Relaxed surfaces of CdSiP2 (P41212)

Miller indices refer to the conventional cell with roughly a = 6.6 Å, c = 8.0 Å. A slab's termination, or an adsorbate's site, needn't be the most stable one. Unless it was free, the lattice is the bulk crystal's, which may come from another functional.

A (100) slab (8 Cd, 16 P and 8 Si atoms), relaxed in r2SCAN+rVV10:
32
Lattice="6.6114 0 0 0 8.0587 0 0 0 25.4878" pbc="T T F"
P 5.112 3.816 6.981
P 5.559 0.188 7.61
P 2.313 1.948 7.846
Cd 0.822 4.045 7.807
Si 1.038 0.197 8.072
Si 4.605 2.127 8.28
Cd 4.615 5.926 8.266
P 1.986 6.286 8.375
Cd 2.059 1.993 10.576
P 4.615 2.139 10.581
Si 2.053 6 10.63
P 4.298 5.817 10.869
P 0.967 4.164 11.291
Si 5.318 3.989 11.599
P 1.301 7.848 11.616
Cd 5.321 8 11.611
P 5.311 3.819 13.872
Cd 1.291 3.97 13.877
Si 1.293 8.019 13.889
P 5.645 0.135 14.197
P 2.313 1.788 14.618
Si 4.558 1.971 14.858
Cd 4.552 6.022 14.912
P 1.997 6.168 14.907
P 4.626 2.257 17.113
Cd 1.996 1.897 17.222
Si 2.007 6.157 17.208
Si 5.573 4.226 17.416
P 4.299 5.977 17.642
Cd 5.79 0.015 17.68
P 1.052 4.218 17.878
P 1.499 7.846 18.507

A (201) slab (16 Cd, 32 P and 16 Si atoms), relaxed in r2SCAN+rVV10 with the first 24 atoms held:
64
Lattice="6.6114 0 0 0 17.4207 0 0 0 25.9083" pbc="T T F"
P 4.659 0.382 10.941
Cd 2.074 0.142 11.031
Cd 5.38 15.379 11.046
P 1.353 15.139 11.136
P 2.248 8.405 11.627
P 5.258 10.609 11.563
Si 4.518 8.525 11.829
Cd 1.232 10.716 11.796
P 1.058 1.906 12.534
Si 2.094 3.877 12.542
Si 5.399 1.679 12.593
P 4.363 3.65 12.601
Cd 4.538 12.261 13.34
Si 1.212 14.452 13.307
P 5.554 14.572 13.509
P 1.953 12.368 13.572
P 4.659 7.838 14
Cd 5.38 5.414 14.104
Cd 2.074 7.598 14.09
P 1.353 5.174 14.194
P 5.258 0.644 14.622
P 2.248 15.861 14.685
Cd 1.232 0.751 14.854
Si 4.518 15.981 14.887
P 5.673 17.294 7.386
P 1.828 14.869 7.483
P 4.646 10.555 7.636
Cd 4.366 15.227 7.723
P 1.562 7.385 8.045
Si 1.116 16.865 8.007
Cd 5.91 8.502 8.141
P 5.126 3.333 8.228
Cd 2.398 9.758 8.432
P 2.327 1.182 8.48
Si 4.639 1.294 8.821
Cd 0.849 3.205 9.035
P 1.045 11.787 9.422
Si 5.355 11.544 9.453
Si 2.057 13.767 9.477
P 4.325 13.546 9.647
Cd 4.483 4.799 10.151
Si 1.185 7.037 10.194
P 5.519 7.131 10.417
P 1.916 4.934 10.563
P 1.065 9.463 15.542
Si 5.399 9.202 15.643
P 4.368 11.173 15.698
Si 2.086 11.491 15.686
Cd 4.568 2.312 16.368
Si 1.312 4.541 16.366
P 1.99 2.395 16.562
P 5.681 4.519 16.795
Cd 5.802 12.921 16.811
Cd 2.066 14.872 17.089
P 4.711 15.281 17.058
Si 4.444 6.24 17.209
Cd 1.112 7.85 17.488
P 1.508 12.476 17.572
P 5.168 8.214 17.707
P 2.402 5.753 17.901
Si 5.615 16.984 18.078
Si 2.327 0.974 18.217
P 1.086 16.717 18.792
P 4.443 1.209 18.87

A (101) slab (8 Cd, 16 P and 8 Si atoms), relaxed in r2SCAN+rVV10 with the first 12 atoms held:
32
Lattice="6.6114 0 0 0 10.4237 0 0 0 23.9517" pbc="T T F"
P 4.363 1.572 10.347
Si 2.094 1.807 10.357
P 2.248 6.404 10.811
Si 4.518 6.46 11.039
P 5.258 8.529 11.396
Cd 1.232 8.564 11.65
P 1.353 2.562 12.317
Cd 5.38 2.818 12.301
Cd 2.074 4.91 12.928
P 4.659 5.166 12.913
Cd 4.538 9.588 13.579
P 1.953 9.622 13.833
P 1.677 6.508 7.125
Cd 6.104 7.686 7.441
P 4.736 9.734 7.63
Cd 2.542 8.645 8.188
P 1.73 3.275 8.656
Cd 4.219 3.668 8.795
Si 1.241 5.441 9.024
P 5.561 5.702 9.231
Si 5.408 10.097 9.671
P 1.107 10.309 9.766
Si 1.308 1.307 14.199
P 5.67 1.17 14.627
Si 5.342 5.978 14.885
P 1.048 6.155 14.994
Si 2.361 7.885 15.098
Si 4.426 2.685 15.497
P 4.466 7.896 15.61
P 2.411 1.953 16.053
Cd 1.021 3.972 16.314
P 5.127 4.449 16.572

A (302) slab (24 Cd, 48 P and 24 Si atoms), relaxed in r2SCAN+rVV10:
96
Lattice="6.6114 0 0 0 27.5559 0 0 0 24.6687" pbc="T T F"
P 2.295 0.761 6.921
P 5.247 3.131 7.099
P 0.996 21.637 7.192
P 4.656 10.231 7.345
P 1.574 7.041 7.386
P 1.862 14.541 7.55
P 4.245 23.453 7.461
Cd 5.927 8.141 7.624
P 5.712 17.014 7.675
Si 4.164 1.42 7.768
Cd 0.976 2.715 7.893
Cd 4.415 14.877 7.856
Si 5.52 21.757 7.947
Cd 2.411 9.347 8.032
Si 2.166 23.153 8.194
Si 1.142 16.434 8.305
P 2.376 18.13 8.848
Cd 4.533 4.312 9.247
P 1.04 11.297 9.151
Cd 5.326 25.097 9.186
Cd 1.977 27.298 9.237
Si 5.358 11.023 9.258
Si 4.608 18.044 9.329
Si 2.056 13.244 9.45
P 1.331 24.767 9.412
Si 1.241 6.492 9.502
P 5.227 20.219 9.49
P 4.601 27.519 9.477
P 1.952 4.362 9.619
P 4.328 13.022 9.574
Cd 1.21 20.229 9.573
P 5.579 6.573 9.771
P 2.284 7.747 11.054
P 1.03 1.174 11.176
P 1.322 14.457 11.202
Si 5.363 0.957 11.316
Si 4.552 7.8 11.317
P 5.297 9.904 11.281
Cd 5.322 14.605 11.278
Cd 1.272 10.059 11.434
Cd 2.12 16.872 11.437
P 4.691 17.103 11.374
Cd 4.509 21.692 11.439
Si 2.098 3.14 11.495
P 1.905 21.747 11.467
Si 1.104 23.835 11.48
P 4.367 2.924 11.582
P 5.444 24 11.565
P 1.061 18.469 13.087
P 2.138 24.948 13.104
Cd 5.426 4.52 13.231
Cd 4.577 11.333 13.235
Si 5.404 18.253 13.173
Si 4.41 25.113 13.189
P 5.211 27.201 13.201
Cd 1.203 27.256 13.23
P 1.385 4.289 13.295
Cd 2.016 6.787 13.391
P 1.992 11.488 13.387
Si 1.246 13.592 13.351
Si 2.057 20.435 13.353
P 4.628 6.935 13.467
P 4.336 20.218 13.493
P 5.589 13.645 13.615
P 2.273 14.819 14.898
P 5.258 17.03 15.05
Cd 4.515 1.163 15.096
P 1.023 8.371 15.095
P 1.922 1.173 15.179
Si 5.362 8.148 15.219
Si 4.546 14.9 15.167
P 1.295 21.429 15.191
Si 1.302 3.348 15.34
P 4.636 24.181 15.257
Si 2.053 10.369 15.411
Cd 1.227 17.08 15.422
Cd 5.283 21.65 15.432
P 4.346 10.095 15.518
Cd 2.02 23.851 15.483
P 5.682 3.262 15.821
Si 4.447 4.958 16.364
Si 5.471 25.795 16.475
Cd 5.717 12.045 16.637
Si 2.214 27.191 16.722
Cd 1.11 6.515 16.813
Cd 4.282 18.677 16.776
Si 0.858 19.972 16.901
P 2.407 4.378 16.994
Cd 2.621 13.252 17.045
P 5.168 6.851 17.119
P 0.939 25.495 17.208
P 1.35 11.161 17.324
P 4.88 14.351 17.282
P 4.301 27.311 17.477
P 1.942 18.261 17.569
P 5.6 20.631 17.747
